Relaxed structures: Fm-3m Li2O(111) on F-43m BAs(111)A

4 cells of Li2O(111) on 4 of BAs(111)A, with [1-10] along [10-1]; the film is strained by +4.7% and +4.7% in the plane and −2.0% along its normal. The learned potential PET-MAD placed the film on the substrate, for up to three pairs of terminations. DFT then relaxed up to 6 Å on each side of the interface, with the rest of the substrate held and the rest of the film rigid, and the same atoms of each slab alone.

The interface (32 As, 32 B, 56 Li and 28 O atoms), relaxed in r2SCAN+rVV10:
148
Lattice="6.7606 0 0 3.3803 5.8548 0 0 0 51.84" pbc="T T F"
B 6.76 1.955 6.651
As 3.384 3.907 7.12
As 1.657 1.001 7.405
As 5.11 0.999 7.4
As 6.763 3.866 7.408
B 3.383 2.045 8.002
B 4.994 4.836 8.002
B 8.534 4.835 8.001
B 6.766 1.957 8.405
As 3.384 1.963 10.133
As 5.066 4.878 10.134
As 8.46 4.877 10.134
As 6.762 1.953 10.343
B 3.382 0.001 10.835
B 1.716 2.942 10.881
B 5.048 2.944 10.881
B 3.382 5.826 10.881
As 0 0 12.938
As 3.38 0 12.938
As 1.69 2.927 12.938
As 5.07 2.927 12.938
B 1.69 0.976 13.628
B 5.07 0.976 13.628
B 3.38 3.903 13.628
B 6.761 3.903 13.628
As 1.69 0.976 15.698
As 5.07 0.976 15.698
As 3.38 3.903 15.698
As 6.761 3.903 15.698
B 3.38 1.952 16.388
B 6.761 1.952 16.388
B 5.07 4.879 16.388
B 8.451 4.879 16.388
As 3.38 1.952 18.458
As 6.761 1.952 18.458
As 5.07 4.879 18.458
As 8.451 4.879 18.458
B 0 0 19.148
B 3.38 0 19.148
B 1.69 2.927 19.148
B 5.07 2.927 19.148
As 0 0 21.218
As 3.38 0 21.218
As 1.69 2.927 21.218
As 5.07 2.927 21.218
B 1.69 0.976 21.908
B 5.07 0.976 21.908
B 3.38 3.903 21.908
B 6.761 3.903 21.908
As 1.685 0.973 23.981
As 5.075 0.972 23.981
As 3.38 3.91 23.981
As 6.761 3.903 23.959
B 3.38 1.952 24.655
B 6.76 1.968 24.664
B 5.084 4.87 24.664
B 8.435 4.87 24.665
As 6.761 1.916 26.715
As 3.38 1.952 26.734
As 5.041 4.897 26.714
As 8.482 4.897 26.716
B 5.101 2.945 27.483
B 8.415 2.946 27.478
B 6.758 5.815 27.479
Li 5.466 0.746 28.282
Li 1.3 0.75 28.287
Li 3.379 4.361 28.282
Li 6.761 3.903 28.45
O 5.113 2.952 29.04
O 8.406 2.951 29.04
O 6.759 5.804 29.04
O 0.001 0.001 29.455
Li 3.38 1.952 29.512
Li 6.759 1.866 29.824
Li 4.995 4.921 29.824
Li 8.525 4.922 29.823
Li 3.379 0.011 31.041
Li 1.699 2.921 31.041
Li 5.059 2.921 31.043
Li 0 0 31.241
O 3.379 1.951 31.635
O 6.76 1.985 31.727
O 5.098 4.862 31.727
O 8.421 4.862 31.727
Li 1.714 0.99 32.357
Li 5.045 0.989 32.357
Li 3.379 3.875 32.357
Li 6.76 3.903 32.366
Li 3.379 1.951 33.645
Li 6.76 1.951 33.645
Li 5.069 4.879 33.645
Li 8.45 4.879 33.645
O 1.689 0.976 34.291
O 5.069 0.976 34.291
O 3.379 3.903 34.291
O 6.76 3.903 34.291
Li 3.379 0 34.937
Li 6.76 0 34.937
Li 5.069 2.927 34.937
Li 8.45 2.927 34.937
Li 1.689 0.976 36.228
Li 5.069 0.976 36.228
Li 3.379 3.903 36.228
Li 6.76 3.903 36.228
O 3.379 0 36.874
O 6.76 0 36.874
O 5.069 2.927 36.874
O 8.45 2.927 36.874
Li 3.379 1.951 37.52
Li 6.76 1.951 37.52
Li 5.069 4.879 37.52
Li 8.45 4.879 37.52
Li 3.379 0 38.812
Li 6.76 0 38.812
Li 5.069 2.927 38.812
Li 8.45 2.927 38.812
O 3.379 1.951 39.457
O 6.76 1.951 39.457
O 5.069 4.879 39.457
O 8.45 4.879 39.457
Li 1.689 0.976 40.103
Li 5.069 0.976 40.103
Li 3.379 3.903 40.103
Li 6.76 3.903 40.103
Li 3.381 1.95 41.384
Li 6.761 1.95 41.384
Li 5.071 4.877 41.384
Li 8.451 4.877 41.384
O 1.693 0.977 42.021
O 5.073 0.977 42.021
O 3.383 3.904 42.021
O 6.763 3.904 42.021
Li 1.688 2.925 42.66
Li 5.069 2.925 42.66
Li 3.379 5.852 42.66
Li 6.759 5.852 42.66
Li 1.693 0.977 43.946
Li 5.073 0.977 43.946
Li 3.383 3.904 43.946
Li 6.763 3.904 43.946
O 1.688 2.925 44.59
O 5.069 2.925 44.59
O 3.378 5.852 44.59
O 6.759 5.852 44.59
Li 3.379 1.949 45.185
Li 6.759 1.949 45.185
Li 5.069 4.877 45.185
Li 8.449 4.877 45.185

The strained slab of Fm-3m Li2O(111) alone (56 Li and 28 O atoms), relaxed in r2SCAN+rVV10:
84
Lattice="6.7606 0 0 3.3803 5.8548 0 0 0 30.24" pbc="T T F"
Li 1.688 0.974 6.791
Li 5.068 0.974 6.791
Li 3.378 3.901 6.791
Li 6.758 3.901 6.791
O 1.689 2.926 7.379
O 5.069 2.926 7.379
O 3.379 5.853 7.379
O 6.759 5.853 7.379
Li 3.378 1.95 8.028
Li 6.759 1.95 8.028
Li 5.069 4.878 8.028
Li 8.449 4.878 8.028
Li 5.068 2.926 9.32
Li 8.449 2.926 9.32
Li 6.758 5.853 9.32
Li 10.139 5.853 9.32
O 3.379 1.95 9.961
O 6.759 1.95 9.961
O 5.069 4.878 9.961
O 8.449 4.878 9.961
Li 1.688 0.975 10.602
Li 5.068 0.975 10.602
Li 3.378 3.902 10.602
Li 6.758 3.902 10.602
Li 3.378 1.95 11.89
Li 6.758 1.95 11.89
Li 5.068 4.878 11.89
Li 8.449 4.878 11.89
O 1.688 0.975 12.536
O 5.068 0.975 12.536
O 3.378 3.902 12.536
O 6.758 3.902 12.536
Li 5.068 2.926 13.181
Li 8.449 2.926 13.181
Li 6.758 5.854 13.181
Li 10.139 5.854 13.181
Li 1.688 0.975 14.473
Li 5.068 0.975 14.473
Li 3.378 3.902 14.473
Li 6.758 3.902 14.473
O 5.068 2.926 15.119
O 8.449 2.926 15.119
O 6.758 5.854 15.119
O 10.139 5.854 15.119
Li 3.378 1.95 15.764
Li 6.758 1.95 15.764
Li 5.068 4.878 15.764
Li 8.449 4.878 15.764
Li 5.068 2.926 17.056
Li 8.449 2.926 17.056
Li 6.758 5.854 17.056
Li 10.139 5.854 17.056
O 3.378 1.95 17.702
O 6.758 1.95 17.702
O 5.068 4.878 17.702
O 8.449 4.878 17.702
Li 1.688 0.975 18.348
Li 5.068 0.975 18.348
Li 3.378 3.902 18.348
Li 6.758 3.902 18.348
Li 3.379 1.949 19.629
Li 6.76 1.949 19.629
Li 5.07 4.876 19.629
Li 8.45 4.876 19.629
O 1.691 0.976 20.266
O 5.072 0.976 20.266
O 3.382 3.903 20.266
O 6.762 3.903 20.266
Li 5.068 2.924 20.905
Li 8.448 2.924 20.905
Li 6.758 5.851 20.905
Li 10.138 5.851 20.905
Li 1.691 0.976 22.191
Li 5.072 0.976 22.191
Li 3.382 3.904 22.191
Li 6.762 3.904 22.191
O 5.067 2.924 22.834
O 8.448 2.924 22.834
O 6.758 5.851 22.834
O 10.138 5.851 22.834
Li 3.378 1.948 23.429
Li 6.758 1.948 23.429
Li 5.068 4.876 23.429
Li 8.448 4.876 23.429
